Relaxed structures from a DFT study of cyclo[CCCCHCH] adsorbed on Ru(10-15)

They can include metastable forms and reference structures, such as a clean host or a free molecule. Learned potentials proposed many of the starting structures, and made any amorphous part.

A slab (C5H2Ru80), relaxed in rev-vdW-DF2 with the first 40 atoms held:
87
Lattice="12.5651 0 0 -1.1695 10.7792 0 0 0 22.5" pbc="T T F"
Ru 6.883 0.747 6
Ru 6.591 3.442 6
Ru 6.299 6.136 6
Ru 6.006 8.831 6
Ru 0.308 0.034 6.134
Ru 0.016 2.728 6.134
Ru -0.276 5.423 6.134
Ru -0.569 8.118 6.134
Ru 4.544 1.856 6.804
Ru 4.252 4.551 6.804
Ru 3.96 7.246 6.804
Ru 3.667 9.941 6.804
Ru 10.535 1.143 6.937
Ru 10.242 3.838 6.937
Ru 9.95 6.533 6.937
Ru 9.657 9.227 6.937
Ru 2.498 0.271 7.607
Ru 2.205 2.966 7.607
Ru 1.913 5.661 7.607
Ru 1.621 8.355 7.607
Ru 8.196 2.252 7.741
Ru 7.903 4.947 7.741
Ru 7.611 7.642 7.741
Ru 7.318 10.337 7.741
Ru 0.159 1.381 8.411
Ru -0.134 4.075 8.411
Ru -0.426 6.77 8.411
Ru -0.718 9.465 8.411
Ru 6.149 0.667 8.544
Ru 5.857 3.362 8.544
Ru 5.564 6.057 8.544
Ru 5.272 8.752 8.544
Ru 10.385 2.49 9.214
Ru 10.092 5.185 9.214
Ru 9.8 7.88 9.214
Ru 9.508 10.574 9.214
Ru 3.81 1.777 9.348
Ru 3.518 4.471 9.348
Ru 3.225 7.166 9.348
Ru 2.933 9.861 9.348
Ru 8.348 0.903 10.018
Ru 8.051 3.599 10.01
Ru 7.745 6.282 10.013
Ru 7.443 8.988 9.993
Ru 1.762 0.194 10.12
Ru 1.482 2.891 10.113
Ru 1.182 5.583 10.119
Ru 0.89 8.276 10.123
Ru 6.005 2.022 10.797
Ru 5.694 4.71 10.785
Ru 5.429 7.404 10.814
Ru 5.123 10.109 10.81
Ru 11.681 3.979 10.941
Ru 11.39 6.69 10.937
Ru 11.973 1.283 10.953
Ru 11.106 9.37 10.952
Ru 3.919 0.424 11.644
Ru 3.35 5.816 11.637
Ru 3.039 8.517 11.646
Ru 9.626 2.399 11.738
Ru 3.642 3.139 11.654
Ru 9.354 5.074 11.717
Ru 9.076 7.735 11.683
Ru 8.754 10.52 11.738
Ru 1.62 1.577 12.323
Ru 1.272 4.228 12.329
Ru 0.984 6.925 12.342
Ru 0.702 9.613 12.339
Ru 7.531 0.87 12.481
Ru 7.262 3.537 12.47
Ru 7.034 6.278 12.588
Ru 6.597 8.936 12.584
Ru 11.902 2.642 13.094
Ru 11.614 5.317 13.096
Ru 11.021 10.74 13.133
Ru 5.303 1.964 13.229
Ru 5.049 4.662 13.23
Ru 4.681 7.342 13.241
Ru 11.27 8.015 13.182
Ru 4.408 10.048 13.241
C 8.58 9 13.321
C 8.349 7.545 13.686
C 9.752 9.489 14.085
C 9.357 7.264 14.706
C 10.113 8.438 15.023
H 9.401 6.328 15.263
H 10.778 8.544 15.88

A slab (C5H2Ru80), relaxed in rev-vdW-DF2 with the first 40 atoms held:
87
Lattice="12.5651 0 0 -1.1695 10.7792 0 0 0 22.5" pbc="T T F"
Ru 6.883 0.747 6
Ru 6.591 3.442 6
Ru 6.299 6.136 6
Ru 6.006 8.831 6
Ru 0.308 0.034 6.134
Ru 0.016 2.728 6.134
Ru -0.276 5.423 6.134
Ru -0.569 8.118 6.134
Ru 4.544 1.856 6.804
Ru 4.252 4.551 6.804
Ru 3.96 7.246 6.804
Ru 3.667 9.941 6.804
Ru 10.535 1.143 6.937
Ru 10.242 3.838 6.937
Ru 9.95 6.533 6.937
Ru 9.657 9.227 6.937
Ru 2.498 0.271 7.607
Ru 2.205 2.966 7.607
Ru 1.913 5.661 7.607
Ru 1.621 8.355 7.607
Ru 8.196 2.252 7.741
Ru 7.903 4.947 7.741
Ru 7.611 7.642 7.741
Ru 7.318 10.337 7.741
Ru 0.159 1.381 8.411
Ru -0.134 4.075 8.411
Ru -0.426 6.77 8.411
Ru -0.718 9.465 8.411
Ru 6.149 0.667 8.544
Ru 5.857 3.362 8.544
Ru 5.564 6.057 8.544
Ru 5.272 8.752 8.544
Ru 10.385 2.49 9.214
Ru 10.092 5.185 9.214
Ru 9.8 7.88 9.214
Ru 9.508 10.574 9.214
Ru 3.81 1.777 9.348
Ru 3.518 4.471 9.348
Ru 3.225 7.166 9.348
Ru 2.933 9.861 9.348
Ru 8.344 0.904 10.01
Ru 8.037 3.587 10.013
Ru 7.736 6.293 9.993
Ru 7.471 8.988 10.018
Ru 1.775 0.196 10.113
Ru 1.474 2.888 10.119
Ru 1.183 5.581 10.123
Ru 0.885 8.278 10.12
Ru 5.986 2.015 10.785
Ru 5.722 4.709 10.815
Ru 5.415 7.414 10.81
Ru 5.128 10.106 10.797
Ru 11.974 1.284 10.941
Ru 11.682 3.995 10.936
Ru 11.399 6.675 10.952
Ru 11.096 9.367 10.953
Ru 3.643 3.121 11.637
Ru 3.331 5.822 11.647
Ru 3.042 8.509 11.644
Ru 3.934 0.444 11.654
Ru 9.647 2.379 11.717
Ru 9.368 5.04 11.683
Ru 9.046 7.825 11.738
Ru 8.749 10.484 11.738
Ru 1.564 1.533 12.329
Ru 1.277 4.23 12.341
Ru 0.994 6.918 12.339
Ru 0.742 9.661 12.323
Ru 7.554 0.843 12.47
Ru 6.654 8.954 12.481
Ru 7.327 3.583 12.589
Ru 6.891 6.241 12.584
Ru 11.907 2.622 13.096
Ru 11.312 8.044 13.133
Ru 11.025 10.727 13.094
Ru 5.341 1.968 13.23
Ru 4.974 4.647 13.241
Ru 11.563 5.32 13.182
Ru 4.701 7.353 13.242
Ru 4.426 10.048 13.229
C 8.872 6.301 13.323
C 8.646 4.844 13.686
C 10.044 6.791 14.085
C 9.659 4.564 14.701
C 10.411 5.741 15.021
H 9.705 3.627 15.259
H 11.077 5.848 15.877

A slab (C5H2Ru80), relaxed in rev-vdW-DF2 with the first 40 atoms held:
87
Lattice="12.5651 0 0 -1.1695 10.7792 0 0 0 22.5" pbc="T T F"
Ru 6.883 0.747 6
Ru 6.591 3.442 6
Ru 6.299 6.136 6
Ru 6.006 8.831 6
Ru 0.308 0.034 6.134
Ru 0.016 2.728 6.134
Ru -0.276 5.423 6.134
Ru -0.569 8.118 6.134
Ru 4.544 1.856 6.804
Ru 4.252 4.551 6.804
Ru 3.96 7.246 6.804
Ru 3.667 9.941 6.804
Ru 10.535 1.143 6.937
Ru 10.242 3.838 6.937
Ru 9.95 6.533 6.937
Ru 9.657 9.227 6.937
Ru 2.498 0.271 7.607
Ru 2.205 2.966 7.607
Ru 1.913 5.661 7.607
Ru 1.621 8.355 7.607
Ru 8.196 2.252 7.741
Ru 7.903 4.947 7.741
Ru 7.611 7.642 7.741
Ru 7.318 10.337 7.741
Ru 0.159 1.381 8.411
Ru -0.134 4.075 8.411
Ru -0.426 6.77 8.411
Ru -0.718 9.465 8.411
Ru 6.149 0.667 8.544
Ru 5.857 3.362 8.544
Ru 5.564 6.057 8.544
Ru 5.272 8.752 8.544
Ru 10.385 2.49 9.214
Ru 10.092 5.185 9.214
Ru 9.8 7.88 9.214
Ru 9.508 10.574 9.214
Ru 3.81 1.777 9.348
Ru 3.518 4.471 9.348
Ru 3.225 7.166 9.348
Ru 2.933 9.861 9.348
Ru 8.341 0.905 10.026
Ru 8.059 3.6 10.005
Ru 7.761 6.294 10.01
Ru 7.479 8.994 10.009
Ru 1.749 0.19 10.094
Ru 1.478 2.902 10.109
Ru 1.186 5.58 10.119
Ru 0.897 8.26 10.108
Ru 5.98 2.025 10.817
Ru 5.717 4.705 10.793
Ru 5.422 7.41 10.792
Ru 5.108 10.085 10.82
Ru 11.671 3.994 10.926
Ru 11.38 6.688 10.926
Ru 11.965 1.281 10.953
Ru 11.081 9.399 10.956
Ru 3.96 0.431 11.562
Ru 3.634 3.136 11.64
Ru 3.053 8.493 11.64
Ru 9.615 2.41 11.744
Ru 9.333 5.102 11.747
Ru 3.344 5.816 11.654
Ru 9.038 7.793 11.745
Ru 8.725 10.492 11.756
Ru 1.271 4.227 12.324
Ru 0.982 6.923 12.324
Ru 0.698 9.513 12.349
Ru 1.553 1.638 12.353
Ru 7.526 0.818 12.49
Ru 7.293 3.531 12.467
Ru 6.957 6.208 12.476
Ru 6.714 8.894 12.47
Ru 11.861 2.676 13.084
Ru 11.589 5.349 13.07
Ru 11.288 8.012 13.085
Ru 5.034 4.619 13.223
Ru 4.739 7.348 13.224
Ru 11.14 10.752 13.159
Ru 5.278 1.942 13.301
Ru 4.403 10.014 13.301
C 2.902 0.316 13.351
C 1.644 0.173 14.133
C 4.071 0.442 14.239
C 2.118 0.219 15.506
C 3.498 0.37 15.572
H 1.461 0.144 16.373
H 4.07 0.427 16.499

A slab (C5H2Ru80), relaxed in rev-vdW-DF2 with the first 40 atoms held:
87
Lattice="12.5651 0 0 -1.1695 10.7792 0 0 0 22.5" pbc="T T F"
Ru 6.883 0.747 6
Ru 6.591 3.442 6
Ru 6.299 6.136 6
Ru 6.006 8.831 6
Ru 0.308 0.034 6.134
Ru 0.016 2.728 6.134
Ru -0.276 5.423 6.134
Ru -0.569 8.118 6.134
Ru 4.544 1.856 6.804
Ru 4.252 4.551 6.804
Ru 3.96 7.246 6.804
Ru 3.667 9.941 6.804
Ru 10.535 1.143 6.937
Ru 10.242 3.838 6.937
Ru 9.95 6.533 6.937
Ru 9.657 9.227 6.937
Ru 2.498 0.271 7.607
Ru 2.205 2.966 7.607
Ru 1.913 5.661 7.607
Ru 1.621 8.355 7.607
Ru 8.196 2.252 7.741
Ru 7.903 4.947 7.741
Ru 7.611 7.642 7.741
Ru 7.318 10.337 7.741
Ru 0.159 1.381 8.411
Ru -0.134 4.075 8.411
Ru -0.426 6.77 8.411
Ru -0.718 9.465 8.411
Ru 6.149 0.667 8.544
Ru 5.857 3.362 8.544
Ru 5.564 6.057 8.544
Ru 5.272 8.752 8.544
Ru 10.385 2.49 9.214
Ru 10.092 5.185 9.214
Ru 9.8 7.88 9.214
Ru 9.508 10.574 9.214
Ru 3.81 1.777 9.348
Ru 3.518 4.471 9.348
Ru 3.225 7.166 9.348
Ru 2.933 9.861 9.348
Ru 8.35 0.906 10.016
Ru 8.036 3.576 10.015
Ru 7.745 6.303 9.99
Ru 7.468 8.989 10.015
Ru 1.771 0.191 10.11
Ru 1.482 2.881 10.109
Ru 1.177 5.58 10.121
Ru 0.889 8.275 10.12
Ru 5.992 2.015 10.789
Ru 5.717 4.694 10.811
Ru 5.4 7.433 10.787
Ru 5.13 10.107 10.805
Ru 11.97 1.288 10.934
Ru 11.693 3.982 10.935
Ru 11.397 6.687 10.939
Ru 11.103 9.367 10.956
Ru 3.936 0.44 11.65
Ru 3.65 3.117 11.643
Ru 3.329 5.818 11.638
Ru 9.637 2.384 11.739
Ru 9.324 5.075 11.664
Ru 3.04 8.507 11.652
Ru 8.752 10.495 11.742
Ru 9.024 7.804 11.798
Ru 1.572 1.528 12.324
Ru 1.329 4.205 12.328
Ru 0.996 6.925 12.35
Ru 0.744 9.646 12.327
Ru 7.558 0.849 12.475
Ru 6.891 6.225 12.476
Ru 6.646 8.953 12.483
Ru 7.332 3.572 12.624
Ru 11.908 2.623 13.085
Ru 11.603 5.307 13.074
Ru 11.298 8.02 13.112
Ru 11.033 10.743 13.089
Ru 5.336 1.964 13.233
Ru 4.945 4.619 13.248
Ru 4.658 7.359 13.229
Ru 4.421 10.043 13.232
C 9.678 5.582 13.667
C 9.622 7.057 13.841
C 8.345 4.998 13.892
C 8.327 7.341 14.399
C 7.573 6.101 14.509
H 8.027 8.29 14.854
H 6.767 5.949 15.232

A slab (C5H2Ru80), relaxed in rev-vdW-DF2 with the first 40 atoms held:
87
Lattice="12.5651 0 0 -1.1695 10.7792 0 0 0 22.5" pbc="T T F"
Ru 6.883 0.747 6
Ru 6.591 3.442 6
Ru 6.299 6.136 6
Ru 6.006 8.831 6
Ru 0.308 0.034 6.134
Ru 0.016 2.728 6.134
Ru -0.276 5.423 6.134
Ru -0.569 8.118 6.134
Ru 4.544 1.856 6.804
Ru 4.252 4.551 6.804
Ru 3.96 7.246 6.804
Ru 3.667 9.941 6.804
Ru 10.535 1.143 6.937
Ru 10.242 3.838 6.937
Ru 9.95 6.533 6.937
Ru 9.657 9.227 6.937
Ru 2.498 0.271 7.607
Ru 2.205 2.966 7.607
Ru 1.913 5.661 7.607
Ru 1.621 8.355 7.607
Ru 8.196 2.252 7.741
Ru 7.903 4.947 7.741
Ru 7.611 7.642 7.741
Ru 7.318 10.337 7.741
Ru 0.159 1.381 8.411
Ru -0.134 4.075 8.411
Ru -0.426 6.77 8.411
Ru -0.718 9.465 8.411
Ru 6.149 0.667 8.544
Ru 5.857 3.362 8.544
Ru 5.564 6.057 8.544
Ru 5.272 8.752 8.544
Ru 10.385 2.49 9.214
Ru 10.092 5.185 9.214
Ru 9.8 7.88 9.214
Ru 9.508 10.574 9.214
Ru 3.81 1.777 9.348
Ru 3.518 4.471 9.348
Ru 3.225 7.166 9.348
Ru 2.933 9.861 9.348
Ru 8.342 0.904 10.006
Ru 8.061 3.601 10.015
Ru 7.756 6.295 10.007
Ru 7.454 8.989 10.009
Ru 1.769 0.198 10.108
Ru 1.475 2.884 10.116
Ru 1.183 5.583 10.116
Ru 0.891 8.269 10.111
Ru 6.002 2.026 10.799
Ru 5.708 4.7 10.804
Ru 5.41 7.396 10.786
Ru 5.109 10.108 10.781
Ru 11.97 1.298 10.944
Ru 11.673 3.993 10.938
Ru 11.385 6.691 10.944
Ru 11.124 9.387 10.95
Ru 3.93 0.431 11.647
Ru 3.642 3.127 11.638
Ru 3.345 5.808 11.644
Ru 3.05 8.508 11.63
Ru 9.628 2.396 11.744
Ru 9.332 5.113 11.744
Ru 9.078 7.778 11.76
Ru 8.781 10.517 11.765
Ru 1.596 1.543 12.338
Ru 1.28 4.229 12.323
Ru 1.014 6.912 12.339
Ru 0.748 9.625 12.308
Ru 7.524 0.838 12.472
Ru 7.267 3.516 12.478
Ru 6.942 6.186 12.476
Ru 6.597 8.894 12.564
Ru 11.901 2.664 13.085
Ru 11.608 5.339 13.083
Ru 11.391 8.082 13.129
Ru 11.102 10.716 13.133
Ru 5.31 1.942 13.232
Ru 5.02 4.63 13.237
Ru 4.688 7.309 13.232
Ru 4.398 10.036 13.232
C 9.009 9.154 13.353
C 7.802 8.956 14.129
C 10.148 9.281 14.31
C 8.163 8.951 15.504
C 9.542 9.148 15.613
H 7.477 8.817 16.34
H 10.097 9.192 16.551
